Relaxed point defects in Ba7Pt5 (C2/m)

Each is one defect in a periodic cell, named by the atoms that it adds and removes. Nearby atoms may have rearranged, and its site needn't be the most stable one. Unless it was free, the lattice is the bulk crystal's, which may come from another functional.

One Ba vacancy (Ba34Pt25), relaxed in r2SCAN:
59
Lattice="-3.5488 0 12.872 7.4629 -11.0817 -0.0058 7.8282 0 25.7322" pbc="T T T"
Ba 7.041 -8.953 3.767
Ba 3.515 -6.677 5.741
Pt 5.642 -8.843 6.506
Ba 4.218 -8.895 9.18
Ba 4.404 -4.594 9.154
Pt 2.392 -2.366 9.192
Ba 0.476 0 10.44
Ba 0.583 -4.483 10.996
Pt 5.962 -8.862 11.751
Pt -1.501 -2.22 11.756
Pt 5.946 -4.439 11.886
Ba 3.79 -2.229 12.484
Ba 4.019 -6.703 12.974
Ba -3.334 0 13.078
Pt 1.872 0 13.486
Pt 1.956 -4.488 13.771
Ba 7.376 -8.874 14.547
Ba -0.087 -2.207 14.553
Ba 7.327 -4.384 14.661
Pt -1.728 0 16.171
Ba 3.462 0 16.275
Ba 3.512 -4.405 16.462
Pt 5.631 -6.687 16.84
Pt 5.707 -2.177 16.875
Ba 7.289 -8.899 18.647
Ba 7.429 -4.404 18.607
Ba -0.174 -2.182 18.653
Pt 2.003 0 19.042
Pt 9.53 -6.681 19.183
Pt 2.067 -4.401 19.188
Ba 11.66 -8.903 19.821
Ba 4.197 -2.179 19.826
Ba 4.209 -6.635 19.928
Pt 5.944 -4.394 21.597
Pt 5.905 0 21.573
Ba 8.318 -6.488 22.02
Ba 8.132 -2.187 22.046
Ba 0.899 0 21.958
Pt 6.306 -8.716 22.058
Ba 11.94 -8.869 23.888
Ba 4.497 -6.599 23.862
Ba 4.477 -2.213 23.894
Pt 2.394 0 24.696
Pt 9.86 -6.643 24.752
Ba 7.704 -8.852 25.35
Ba 7.933 -4.379 25.84
Pt 5.87 -6.594 26.638
Pt 13.338 -8.897 26.722
Pt 5.876 -2.185 26.728
Ba 11.241 -6.697 27.528
Ba 3.73 0 27.507
Ba 7.426 -6.676 29.328
Ba 7.407 -2.129 29.505
Pt 9.621 -8.905 29.741
Pt 9.545 -4.394 29.706
Ba 3.919 0 31.508
Pt 6.007 -2.239 32.244
Ba 8.123 -4.447 32.794
Pt 9.858 -6.688 34.463

One Pt vacancy (Ba35Pt24), relaxed in r2SCAN:
59
Lattice="-3.5488 0 12.872 7.4629 -11.0817 -0.0058 7.8282 0 25.7322" pbc="T T T"
Ba 7.029 -8.86 3.668
Ba 3.557 -6.657 5.792
Pt 5.695 -8.866 6.455
Ba 0.384 0 7.037
Pt 2.126 -6.651 8.85
Pt 2.126 -2.198 8.879
Ba 4.315 -8.87 9.229
Ba 4.319 -4.44 9.188
Ba 0.528 -4.404 11.023
Ba 0.489 0 10.95
Pt 5.935 -8.885 11.934
Pt 5.922 -4.455 11.892
Pt -1.528 -2.197 11.94
Ba 3.971 -2.29 12.807
Ba 3.888 -6.642 12.862
Ba -3.528 0 12.928
Pt 1.907 -4.365 13.83
Ba 7.319 -4.437 14.691
Ba 7.196 -8.757 14.751
Ba -0.267 -2.324 14.757
Ba 3.518 -4.423 16.521
Ba 3.556 0 16.543
Pt -1.746 0 16.807
Pt 5.702 -6.657 16.859
Pt 5.705 -2.203 16.896
Ba 7.473 -8.867 18.656
Ba 7.471 -4.425 18.658
Ba 0.01 -2.214 18.662
Pt 9.606 -6.647 19.289
Pt 2.143 -4.435 19.295
Pt 2.157 0 19.264
Ba 11.745 -8.86 19.943
Ba 4.284 -6.651 19.945
Ba 4.282 -2.222 19.949
Pt 6.04 -8.883 21.745
Pt 6.04 -4.43 21.716
Pt 6.025 0 21.718
Ba 8.233 -6.642 22.054
Ba 0.789 0 22.064
Ba 11.893 -8.877 23.9
Ba 4.442 -6.678 23.889
Ba 4.431 -2.205 23.906
Pt 9.836 -6.627 24.758
Pt 2.308 0 24.82
Ba 7.886 -8.792 25.673
Ba 7.802 -4.439 25.728
Pt 13.284 -8.865 26.69
Pt 5.822 -6.716 26.696
Pt 5.821 -2.217 26.696
Ba 11.233 -6.645 27.557
Ba 3.759 0 27.593
Ba 7.432 -6.659 29.387
Ba 7.395 -2.222 29.406
Pt 9.616 -4.424 29.726
Pt 9.619 -8.879 29.763
Ba 3.92 0 31.56
Pt 6.06 -2.215 32.193
Ba 8.198 -4.431 32.812
Ba 4.68 -2.212 34.967
